Relaxed structures from a DFT study of H at the asymmetric 52.2° grain boundary (3 -4 0)/(2 -11 10) (Σ75) in bcc Mo

They can include metastable forms and reference structures, such as a clean host or a free molecule. Learned potentials proposed many of the starting structures, and made any amorphous part.

A form of the boundary (H16Mo294), relaxed in r2SCAN:
310
Lattice="9.4523 0 0.0057 -3.1508 15.7539 0.0117 2.7413 -0.9696 31.5488" pbc="T T T"
Mo 0.026 5.672 0.315
Mo 3.176 5.677 0.31
Mo 6.324 5.672 0.308
Mo 1.607 3.468 0.623
Mo 4.758 3.469 0.619
Mo 7.909 3.467 0.623
Mo 0.013 1.254 0.934
Mo 3.167 1.253 0.942
Mo 6.314 1.252 0.936
Mo -1.591 14.807 1.265
Mo 1.558 14.807 1.272
Mo 4.706 14.805 1.267
Mo -0.036 12.618 1.582
Mo 3.111 12.609 1.586
Mo 6.265 12.613 1.581
Mo -1.614 10.403 1.889
Mo 1.541 10.399 1.902
Mo 4.69 10.407 1.896
Mo 0.003 8.18 2.205
Mo 3.148 8.181 2.22
Mo 6.288 8.18 2.205
Mo 1.611 5.98 2.541
Mo 4.759 5.988 2.533
Mo 7.914 5.981 2.531
Mo 0.054 3.792 2.822
Mo 3.202 3.805 2.82
Mo 6.354 3.802 2.82
Mo 1.61 1.568 3.114
Mo 4.763 1.574 3.114
Mo 7.907 1.566 3.118
Mo -0.026 15.106 3.506
Mo 3.107 15.104 3.497
Mo 6.264 15.109 3.477
Mo -1.638 12.946 3.797
Mo 1.506 12.946 3.812
Mo 4.659 12.941 3.789
Mo 3.074 10.731 4.089
Mo 6.223 10.75 4.071
Mo -0.075 10.757 4.064
Mo 1.589 8.474 4.404
Mo 4.695 8.504 4.405
Mo 7.848 8.483 4.35
Mo 0.074 6.254 4.791
Mo 3.223 6.283 4.804
Mo 6.376 6.266 4.785
Mo 1.695 4.105 5.05
Mo 4.85 4.118 5.029
Mo 8.006 4.107 5.043
Mo 0.107 1.878 5.215
Mo 3.265 1.897 5.212
Mo 6.395 1.885 5.218
Mo -1.697 15.429 5.729
Mo 4.645 15.379 5.705
Mo 1.528 15.427 5.76
Mo 2.948 13.249 6.083
Mo -0.19 13.257 6.139
Mo 6.147 13.312 6.096
Mo 1.393 11.046 6.229
Mo 4.559 11.149 6.232
Mo 7.685 11.092 6.23
Mo -0.112 8.803 6.345
Mo 6.242 8.802 6.449
Mo 3.137 8.822 6.599
Mo 4.913 6.533 7.038
H -0.228 14.97 7.012
Mo 8.016 6.604 7.134
Mo 1.829 6.457 7.206
Mo 1.915 1.945 7.309
Mo 8.122 1.95 7.276
Mo 0.267 4.171 7.29
Mo 3.438 4.292 7.265
Mo 6.598 4.369 7.281
Mo 5.051 2.173 7.378
H 7.491 0.169 7.56
H 4.759 8.461 7.647
H 4.733 0.214 7.754
H 0.15 5.934 8.133
Mo 1.088 8.917 8.446
Mo 7.837 9.515 8.491
Mo 5.213 10.216 8.517
Mo 2.635 11.09 8.499
H 7.305 7.572 8.65
Mo -0.064 11.743 8.554
Mo 6.77 12.439 8.554
Mo 4.179 13.266 8.553
H 2.56 7.545 8.701
Mo 1.503 13.955 8.659
Mo -1.204 14.732 8.722
Mo 5.682 15.453 8.849
H 5.339 7.016 8.959
Mo 6.128 0.409 9.121
Mo 3.398 1.128 9.344
Mo 0.674 1.985 9.481
Mo 7.545 2.787 9.539
Mo 4.93 3.449 9.621
Mo 2.282 4.148 9.63
Mo 9.111 4.955 9.765
Mo 6.511 5.665 9.787
Mo 3.893 6.301 9.899
Mo 1.374 7.042 10.205
Mo 8.253 7.789 10.31
Mo 5.601 8.553 10.432
Mo 3.044 9.309 10.523
Mo 0.421 10.081 10.659
Mo 7.247 10.788 10.706
Mo 4.621 11.538 10.747
Mo 1.989 12.292 10.817
Mo -0.659 13 10.881
Mo 6.17 13.728 10.957
Mo 3.537 14.457 11.067
Mo 0.866 15.154 11.199
Mo 1.357 0.134 11.339
Mo 8.172 0.87 11.442
Mo 5.546 1.605 11.554
Mo 2.896 2.34 11.676
Mo 9.716 3.1 11.802
Mo 7.086 3.835 11.881
Mo 4.459 4.572 11.95
Mo 1.848 5.274 12.099
Mo 8.687 6.022 12.224
Mo 6.077 6.749 12.309
Mo 3.467 7.487 12.428
Mo 0.867 8.238 12.573
Mo 7.711 8.986 12.673
Mo 5.105 9.718 12.757
Mo 2.5 10.465 12.857
Mo -0.141 11.216 12.962
Mo 6.68 11.954 13.044
Mo 4.055 12.676 13.127
Mo 1.422 13.405 13.226
Mo -1.221 14.142 13.329
Mo 5.59 14.865 13.437
Mo 6.101 -0.164 13.541
Mo 3.467 0.568 13.654
Mo 10.278 1.301 13.766
Mo 7.638 2.034 13.873
Mo 5.011 2.77 13.98
Mo 2.393 3.506 14.083
Mo 9.208 4.242 14.195
Mo 6.583 4.978 14.292
Mo 3.977 5.716 14.397
Mo 1.366 6.452 14.522
Mo 8.196 7.191 14.629
Mo 5.583 7.934 14.732
Mo 2.982 8.678 14.836
Mo 0.362 9.419 14.954
Mo 7.183 10.157 15.058
Mo 4.565 10.896 15.159
Mo 1.947 11.631 15.258
Mo -0.684 12.364 15.358
Mo 6.135 13.096 15.456
Mo 3.502 13.826 15.563
Mo 0.869 14.555 15.668
Mo 1.38 -0.471 15.774
Mo 8.193 0.256 15.88
Mo 5.56 0.985 15.985
Mo 2.926 1.716 16.092
Mo 9.746 2.447 16.19
Mo 7.115 3.181 16.29
Mo 4.496 3.915 16.389
Mo 1.879 4.654 16.49
Mo 8.699 5.392 16.594
Mo 6.08 6.134 16.712
Mo 3.479 6.878 16.816
Mo 0.866 7.62 16.919
Mo 7.696 8.359 17.026
Mo 5.084 9.096 17.151
Mo 2.479 9.834 17.256
Mo -0.147 10.569 17.353
Mo 6.669 11.306 17.465
Mo 4.051 12.041 17.568
Mo 1.423 12.777 17.675
Mo -1.216 13.51 17.782
Mo 5.594 14.243 17.894
Mo 2.961 14.975 18.007
Mo 3.471 -0.054 18.111
Mo 10.283 0.669 18.219
Mo 7.64 1.407 18.322
Mo 5.007 2.135 18.421
Mo 2.382 2.857 18.504
Mo 9.202 3.596 18.586
Mo 6.562 4.346 18.691
Mo 3.956 5.093 18.791
Mo 1.351 5.825 18.875
Mo 8.194 6.573 18.975
Mo 5.595 7.324 19.12
Mo 2.985 8.062 19.239
Mo 0.375 8.789 19.324
Mo 7.214 9.537 19.449
Mo 4.603 10.239 19.598
Mo 1.976 10.976 19.667
Mo -0.654 11.712 19.746
Mo 6.165 12.471 19.872
Mo 3.516 13.206 19.994
Mo 0.889 13.942 20.106
Mo 7.705 14.677 20.209
Mo 8.196 -0.342 20.349
Mo 5.525 0.355 20.481
Mo 2.892 1.083 20.591
Mo 9.721 1.811 20.667
Mo 7.073 2.519 20.731
Mo 4.441 3.274 20.801
Mo 1.815 4.023 20.842
Mo 8.641 4.73 20.889
Mo 6.018 5.502 21.025
Mo 3.46 6.258 21.116
Mo 0.808 7.022 21.238
Mo 7.687 7.769 21.343
Mo 5.169 8.51 21.649
Mo 2.55 9.146 21.761
Mo -0.049 9.856 21.783
Mo 6.779 10.663 21.918
Mo 4.132 11.363 21.927
Mo 1.517 12.024 22.009
Mo 8.388 12.826 22.067
Mo 5.664 13.684 22.204
Mo 2.933 14.402 22.427
H 3.723 7.795 22.589
Mo 3.379 -0.642 22.699
Mo 10.265 0.079 22.826
H 6.501 7.267 22.847
Mo 7.558 0.856 22.889
H 1.757 7.239 22.898
Mo 4.883 1.545 22.995
Mo 2.292 2.373 22.994
Mo 9.125 3.069 22.994
Mo 6.427 3.722 23.049
Mo 3.848 4.595 23.031
Mo 1.224 5.296 23.057
Mo 7.974 5.895 23.102
H 8.911 8.877 23.415
H 4.329 14.597 23.794
H 4.303 6.351 23.901
H 1.571 14.642 23.988
Mo 4.01 12.638 24.17
Mo 7.146 12.867 24.239
Mo 7.233 8.355 24.342
Mo 2.464 10.442 24.267
Mo 5.624 10.519 24.283
Mo 8.795 10.64 24.258
Mo 0.94 12.862 24.272
Mo 1.046 8.208 24.414
H 9.29 -0.159 24.536
Mo 4.149 8.278 24.51
Mo 5.924 5.989 24.949
Mo 2.82 6.01 25.099
Mo 9.174 6.009 25.203
Mo 1.377 3.719 25.318
Mo 4.503 3.662 25.316
Mo 7.669 3.765 25.319
Mo 9.252 1.554 25.409
Mo 2.915 1.499 25.452
Mo 6.114 1.562 25.465
Mo 4.417 -0.568 25.843
Mo 7.534 -0.615 25.788
Mo 10.759 -0.618 25.819
Mo 2.667 12.926 26.33
Mo 5.797 12.914 26.336
Mo 8.955 12.933 26.333
Mo 1.056 10.704 26.505
Mo 4.212 10.693 26.519
Mo 7.367 10.706 26.498
Mo 5.839 8.529 26.744
Mo 2.686 8.545 26.763
Mo 8.988 8.557 26.757
Mo 4.367 6.307 27.143
Mo 7.473 6.337 27.144
Mo 1.214 6.328 27.198
Mo 2.838 4.061 27.477
Mo 5.988 4.08 27.459
Mo 9.136 4.055 27.484
Mo 7.556 1.865 27.736
Mo 4.403 1.87 27.759
Mo 10.7 1.866 27.751
Mo 9.088 -0.294 28.042
Mo 2.797 -0.297 28.071
Mo 5.955 -0.293 28.051
Mo 1.155 13.246 28.43
Mo 4.299 13.237 28.434
Mo 7.452 13.244 28.434
Mo 2.707 11.01 28.728
Mo 5.86 11.006 28.728
Mo 9.008 11.019 28.726
Mo 1.147 8.83 29.017
Mo 4.302 8.823 29.015
Mo 7.45 8.831 29.007
Mo 2.773 6.631 29.343
Mo 5.913 6.63 29.328
Mo 9.059 6.631 29.343
Mo 7.521 4.412 29.646
Mo 4.372 4.405 29.652
Mo 10.675 4.408 29.659
Mo 2.796 2.198 29.967
Mo 5.951 2.203 29.962
Mo 9.098 2.194 29.966
Mo 4.355 0.006 30.281
Mo 7.504 0.005 30.276
Mo 10.653 0.004 30.283
Mo 2.747 13.56 30.612
Mo 5.895 13.558 30.606
Mo 9.049 13.557 30.614
Mo 1.153 11.344 30.925
Mo 4.304 11.342 30.929
Mo 7.454 11.343 30.925
Mo 2.737 9.14 31.24
Mo 5.886 9.134 31.238
Mo 9.036 9.14 31.233
Mo 1.166 6.907 31.549
Mo 7.487 6.936 31.544
Mo 4.316 6.906 31.553

A form of the boundary (H16Mo294), relaxed in r2SCAN:
310
Lattice="9.4523 0 -0.0009 -3.1508 15.7539 0.0052 2.6614 -1.0513 31.5389" pbc="T T T"
Mo -1.575 7.877 0
Mo 1.575 7.876 0.004
Mo 0.024 5.673 0.314
Mo 3.174 5.68 0.309
Mo 6.323 5.673 0.308
Mo 1.606 3.471 0.62
Mo 4.757 3.471 0.618
Mo 7.908 3.469 0.623
Mo 0.013 1.255 0.935
Mo 3.166 1.255 0.939
Mo 6.314 1.252 0.936
Mo -1.591 14.807 1.264
Mo 1.559 14.805 1.271
Mo 4.707 14.803 1.267
Mo -0.035 12.616 1.581
Mo 3.113 12.606 1.589
Mo 6.266 12.611 1.586
Mo -1.614 10.402 1.89
Mo 1.541 10.397 1.905
Mo 4.69 10.404 1.898
Mo 0.001 8.18 2.206
Mo 3.147 8.181 2.222
Mo 6.287 8.179 2.207
Mo 1.608 5.982 2.538
Mo 4.757 5.99 2.533
Mo 7.91 5.983 2.532
Mo 0.05 3.794 2.821
Mo 3.199 3.805 2.816
Mo 6.352 3.804 2.82
Mo 1.613 1.571 3.11
Mo 4.763 1.577 3.116
Mo 7.908 1.567 3.115
Mo -0.019 15.11 3.495
Mo 3.113 15.103 3.499
Mo 6.269 15.109 3.477
Mo -1.635 12.945 3.792
Mo 1.51 12.943 3.81
Mo 4.662 12.934 3.796
Mo -0.075 10.75 4.06
Mo 3.075 10.726 4.095
Mo 6.222 10.748 4.079
Mo 1.588 8.471 4.414
Mo 4.69 8.501 4.417
Mo 7.839 8.483 4.352
Mo 0.068 6.256 4.789
Mo 3.22 6.281 4.798
Mo 6.373 6.266 4.79
Mo 1.689 4.108 5.043
Mo 4.846 4.131 5.034
Mo 8 4.109 5.043
Mo 0.105 1.879 5.218
Mo 3.263 1.899 5.215
Mo 6.392 1.889 5.22
Mo -1.662 15.443 5.707
Mo 4.638 15.389 5.683
Mo 1.542 15.423 5.756
Mo -0.163 13.246 6.09
Mo 2.957 13.239 6.084
Mo 6.155 13.298 6.103
Mo 1.387 11.034 6.23
Mo 7.685 11.097 6.233
Mo -0.127 8.803 6.344
Mo 4.559 11.126 6.254
Mo 6.225 8.791 6.447
Mo 3.138 8.803 6.608
H -0.192 14.931 7.032
Mo 4.898 6.595 7.057
Mo 8.013 6.591 7.147
Mo 1.812 6.457 7.181
Mo 8.109 1.95 7.272
Mo 1.915 1.987 7.31
Mo 0.256 4.179 7.283
Mo 3.425 4.307 7.259
Mo 6.589 4.369 7.293
H 6.804 14.849 7.319
Mo 5.037 2.179 7.374
H 7.473 0.168 7.544
H 4.69 0.247 7.729
H 0.151 5.928 8.167
Mo 1.04 8.874 8.45
Mo 7.778 9.461 8.49
Mo 5.153 10.132 8.512
Mo 2.585 11.037 8.506
Mo -0.123 11.691 8.546
Mo 6.694 12.349 8.58
Mo 4.111 13.205 8.575
Mo 1.442 13.898 8.648
H 2.526 7.518 8.692
H 7.263 7.517 8.653
Mo -1.251 14.699 8.704
H 5.28 7.061 8.942
Mo 5.593 15.411 8.895
Mo 6.071 0.367 9.1
Mo 3.356 1.077 9.332
Mo 0.636 1.941 9.464
Mo 7.493 2.74 9.542
Mo 4.88 3.409 9.617
Mo 2.241 4.108 9.622
Mo 9.062 4.905 9.764
Mo 6.463 5.623 9.779
Mo 3.849 6.273 9.864
Mo 1.326 6.991 10.197
Mo 8.209 7.737 10.311
Mo 5.552 8.494 10.403
Mo 2.989 9.257 10.525
Mo 0.365 10.032 10.658
Mo 7.19 10.73 10.708
Mo 4.562 11.479 10.748
Mo 1.93 12.24 10.818
Mo -0.716 12.948 10.879
Mo 6.116 13.673 10.962
Mo 3.474 14.403 11.07
Mo 0.813 15.103 11.189
Mo 1.307 0.082 11.333
Mo 8.121 0.821 11.435
Mo 5.495 1.553 11.547
Mo 2.848 2.291 11.666
Mo 9.671 3.049 11.792
Mo 7.038 3.787 11.877
Mo 4.412 4.524 11.945
Mo 1.805 5.228 12.091
Mo 8.639 5.971 12.221
Mo 6.028 6.701 12.302
Mo 3.42 7.439 12.422
Mo 0.816 8.188 12.569
Mo 7.655 8.935 12.669
Mo 5.051 9.669 12.759
Mo 2.444 10.415 12.858
Mo -0.195 11.164 12.962
Mo 6.624 11.901 13.043
Mo 4 12.627 13.126
Mo 1.365 13.354 13.224
Mo -1.274 14.091 13.326
Mo 5.538 14.815 13.433
Mo 6.049 -0.213 13.536
Mo 3.416 0.518 13.647
Mo 10.229 1.251 13.758
Mo 7.59 1.985 13.867
Mo 4.961 2.721 13.971
Mo 2.344 3.458 14.076
Mo 9.16 4.193 14.188
Mo 6.534 4.928 14.287
Mo 3.929 5.666 14.391
Mo 1.317 6.403 14.515
Mo 8.145 7.142 14.625
Mo 5.531 7.883 14.729
Mo 2.929 8.626 14.835
Mo 0.309 9.368 14.952
Mo 7.131 10.107 15.058
Mo 4.513 10.845 15.157
Mo 1.894 11.581 15.258
Mo -0.738 12.314 15.356
Mo 6.082 13.046 15.456
Mo 3.45 13.776 15.561
Mo 0.817 14.506 15.665
Mo 1.329 -0.521 15.77
Mo 8.143 0.207 15.875
Mo 5.51 0.936 15.979
Mo 2.878 1.666 16.084
Mo 9.698 2.398 16.183
Mo 7.066 3.132 16.282
Mo 4.447 3.867 16.383
Mo 1.829 4.605 16.481
Mo 8.651 5.344 16.588
Mo 6.031 6.086 16.705
Mo 3.428 6.829 16.811
Mo 0.815 7.571 16.915
Mo 7.643 8.309 17.024
Mo 5.03 9.046 17.148
Mo 2.426 9.784 17.253
Mo -0.2 10.52 17.352
Mo 6.616 11.255 17.464
Mo 3.999 11.992 17.568
Mo 1.37 12.728 17.673
Mo -1.269 13.461 17.781
Mo 5.544 14.194 17.892
Mo 2.911 14.926 18.003
Mo 3.422 -0.103 18.107
Mo 10.234 0.621 18.213
Mo 7.594 1.359 18.315
Mo 4.96 2.086 18.414
Mo 2.336 2.812 18.496
Mo 9.155 3.549 18.577
Mo 6.516 4.297 18.681
Mo 3.908 5.043 18.78
Mo 1.305 5.778 18.871
Mo 8.144 6.524 18.97
Mo 5.54 7.273 19.118
Mo 2.932 8.011 19.238
Mo 0.321 8.741 19.319
Mo 7.155 9.485 19.449
Mo 4.548 10.189 19.594
Mo 1.922 10.926 19.663
Mo -0.711 11.664 19.747
Mo 6.112 12.422 19.874
Mo 3.465 13.159 19.992
Mo 0.839 13.892 20.105
Mo 7.653 14.63 20.207
Mo 8.147 -0.391 20.351
Mo 5.486 0.309 20.47
Mo 2.844 1.04 20.577
Mo 9.676 1.765 20.66
Mo 7.03 2.472 20.722
Mo 4.398 3.233 20.792
Mo 1.77 3.982 20.832
Mo 8.594 4.68 20.882
Mo 5.97 5.455 21.015
Mo 3.408 6.219 21.137
Mo 0.751 6.976 21.229
Mo 7.634 7.721 21.342
Mo 5.111 8.439 21.676
Mo 2.497 9.09 21.761
Mo -0.102 9.807 21.775
Mo 6.719 10.604 21.918
Mo 4.08 11.303 21.922
Mo 1.467 11.973 21.998
Mo 8.324 12.771 22.076
Mo 5.604 13.635 22.208
Mo 2.889 14.346 22.439
Mo 3.367 -0.699 22.644
H 3.68 7.652 22.598
Mo 10.211 0.013 22.836
H 6.434 7.195 22.848
Mo 7.518 0.814 22.891
H 1.697 7.195 22.886
Mo 4.849 1.507 22.965
Mo 2.265 2.364 22.959
Mo 9.082 3.021 22.993
Mo 6.375 3.675 23.033
Mo 3.807 4.58 23.028
Mo 1.182 5.251 23.05
Mo 7.92 5.838 23.09
H 8.808 8.784 23.372
H 4.27 14.465 23.811
H 1.486 14.544 23.996
H 2.156 -0.136 24.221
Mo 2.371 10.344 24.246
Mo 3.923 12.533 24.165
Mo 7.045 12.725 24.229
Mo 5.535 10.405 24.281
Mo 8.704 10.533 24.257
Mo 0.85 12.763 24.267
Mo 0.947 8.121 24.393
Mo 7.148 8.255 24.358
H 9.152 -0.219 24.508
Mo 4.062 8.117 24.483
Mo 5.822 5.91 24.931
Mo 2.735 5.922 25.093
Mo 9.087 5.909 25.196
Mo 1.275 3.615 25.307
Mo 4.401 3.586 25.286
Mo 7.573 3.679 25.31
Mo 2.804 1.414 25.436
Mo 9.123 1.466 25.449
Mo 6.003 1.473 25.455
Mo 7.418 -0.711 25.783
Mo 10.622 -0.731 25.832
Mo 4.322 -0.676 25.856
Mo 2.568 12.823 26.319
Mo 5.697 12.814 26.325
Mo 8.855 12.833 26.322
Mo 0.96 10.603 26.496
Mo 4.114 10.582 26.506
Mo 7.271 10.605 26.497
Mo 2.587 8.446 26.75
Mo 5.74 8.432 26.741
Mo 8.891 8.456 26.751
Mo 4.27 6.212 27.122
Mo 7.371 6.242 27.125
Mo 1.12 6.229 27.187
Mo 5.885 3.986 27.445
Mo 2.738 3.964 27.461
Mo 9.035 3.963 27.48
Mo 4.298 1.778 27.743
Mo 7.45 1.769 27.73
Mo 10.595 1.768 27.747
Mo 5.847 -0.391 28.04
Mo 8.979 -0.397 28.045
Mo 2.691 -0.397 28.062
Mo 1.052 13.145 28.425
Mo 4.197 13.135 28.423
Mo 7.347 13.141 28.43
Mo 2.608 10.909 28.719
Mo 5.761 10.907 28.723
Mo 8.91 10.919 28.719
Mo 1.05 8.729 29.007
Mo 4.203 8.722 29.006
Mo 7.351 8.73 29.002
Mo 2.673 6.533 29.333
Mo 5.813 6.532 29.317
Mo 8.959 6.532 29.333
Mo 4.27 4.309 29.641
Mo 7.419 4.315 29.634
Mo 10.574 4.31 29.65
Mo 2.694 2.101 29.954
Mo 5.847 2.106 29.951
Mo 8.994 2.097 29.958
Mo 4.253 -0.091 30.272
Mo 7.401 -0.093 30.268
Mo 10.55 -0.094 30.276
Mo 2.645 13.46 30.603
Mo 5.794 13.457 30.601
Mo 8.947 13.457 30.605
Mo 1.052 11.244 30.916
Mo 4.203 11.241 30.921
Mo 7.353 11.241 30.919
Mo 2.637 9.039 31.231
Mo 5.786 9.033 31.231
Mo 8.935 9.039 31.226
Mo 7.385 6.836 31.536
